Relaxed crystal structures

FeSe (P4/nmm), no spin, relaxed in r2SCAN+rVV10:
{"group": "P4/nmm", "origin": 2, "cell": {"a": 3.632, "c": 5.487}, "sites": [["Fe", "2a", 0.75, 0.25, 0], ["Se", "2c", 0.25, 0.25, 0.2505]]}

FeSbSe (P21/c), relaxed in rev-vdW-DF2:
{"group": "P2_1/c", "cell": {"a": 6.228, "b": 6.102, "c": 6.235, "beta": 113.88}, "sites": [["Fe", "4e", 0.2092, 0.0087, 0.2016], ["Sb", "4e", 0.3574, 0.6399, 0.1248], ["Se", "4e", 0.1461, 0.1399, 0.828]]}
